Relaxed structures: BaPb2I6

One point defect at a time was put into BaPb2I6: I vacancy (site 3 of 3); Ba vacancy; I-on-Pb antisite. The perfect cell has 36 atoms. Its lattice was held, and the atoms relaxed.

BaPb2I6 (R-3m), relaxed in rVV10:
{"group": "R-3m", "cell": {"a": 4.774, "c": 61.807}, "sites": [["Ba", "3a", 0, 0, 0], ["I", "6c", 0, 0, 0.0832], ["I", "6c", 0, 0, 0.1912], ["I", "6c", 0, 0, 0.3006], ["Pb", "6c", 0, 0, 0.446]]}

A neutral I vacancy (site 3 of 3) in BaPb2I6 (R-3m), 36-atom cell, spin-polarized, relaxed in rVV10:
35
Lattice="9.5481 0 0 -4.7741 -8.2689 0 -4.7741 2.7563 -20.6022" pbc="T T T"
Ba 0.024 -5.527 -20.186
Ba 2.157 -1.246 -19.575
I -2.72 -3.942 -19.109
I -0.628 0.362 -19.117
I -6.746 -4.355 -18.69
I -4.375 -0.25 -18.69
I 2.343 -1.353 -15.678
I -4.67 -5.581 -15.55
I 0.013 -5.52 -15.611
I -2.276 -1.434 -15.55
Pb -4.722 -2.787 -13.785
Pb 0.034 -2.789 -13.71
Pb -2.329 1.344 -13.743
Pb 2.432 1.365 -13.71
I 2.468 -4.164 -11.92
I -2.394 -4.13 -11.922
I 4.84 -0.056 -11.92
I 0.035 -0.021 -11.881
I -0.105 -5.452 -8.702
I -4.772 -5.406 -8.592
I -2.479 -1.433 -8.592
I 2.441 -1.409 -8.573
Pb 2.327 -6.856 -6.92
Pb -2.427 -6.864 -6.829
Pb -0.043 -2.736 -6.829
Pb 4.755 -2.745 -6.645
I -0.165 0.095 -5.106
I -2.332 -4.166 -4.962
I 2.301 -4.255 -4.819
I 4.835 0.134 -4.819
I 1.952 -1.127 -2.226
I 5.291 -5.537 -1.655
I 7.441 -1.814 -1.655
Ba 2.292 -4.163 -0.88
Ba 4.751 0.096 -0.88

A neutral Ba vacancy in BaPb2I6 (R-3m), 36-atom cell, spin-polarized, relaxed in rVV10:
{"group": "R-3m", "cell": {"a": 9.548, "c": 61.807}, "sites": [["Ba", "9e", 0, 0.5, 0], ["I", "6c", 0, 0, 0.0822], ["I", "6c", 0, 0, 0.1925], ["I", "6c", 0, 0, 0.3004], ["I", "18h", 0.0037, 0.5018, 0.8079], ["I", "18h", 0.0059, 0.5029, 0.0816], ["I", "18h", 0.0277, 0.5139, 0.6972], ["Pb", "6c", 0, 0, 0.4452], ["Pb", "18h", 0.0002, 0.5001, 0.5556]]}

A neutral I-on-Pb antisite in BaPb2I6 (R-3m), 36-atom cell, spin-polarized, relaxed in rVV10:
36
Lattice="9.5481 0 0 -4.7741 -8.2689 0 -4.7741 2.7563 -20.6022" pbc="T T T"
Ba -2.392 -1.369 -20.447
I -7.166 -4.133 -18.689
I -2.392 -4.205 -18.573
I -4.854 0.038 -18.561
I 0.069 0.038 -18.561
I 2.382 -1.464 -15.481
I -5.324 -5.556 -15.398
I 0.539 -5.556 -15.398
I -2.392 -1.286 -15.321
I -2.392 -5.789 -14.935
Pb -4.899 -2.589 -13.542
Pb 0.115 -2.589 -13.542
Pb -2.392 1.134 -13.076
I -2.392 -4.058 -11.794
I 0.247 -0.038 -11.759
I 4.517 -0.038 -11.759
I 2.382 -4.094 -11.679
I -4.75 -5.587 -8.783
I -0.035 -5.587 -8.783
I -2.392 -1.539 -8.832
I 2.382 -1.461 -8.692
Pb 2.382 -6.985 -7.011
Pb -2.392 -6.969 -6.925
Pb -0.016 -2.853 -6.939
Pb 4.779 -2.853 -6.939
I 2.382 -4.28 -5.162
I -2.392 -4.22 -5.095
I -0.035 -0.062 -5.138
I 4.799 -0.062 -5.138
I 7.156 -1.384 -2.09
I 0.073 -5.481 -2.003
I 4.691 -5.481 -2.003
I 2.382 -1.47 -2.029
Ba -2.392 -4.126 -0.069
Ba -0.013 -0.015 -0.069
Ba 4.777 -0.015 -0.069
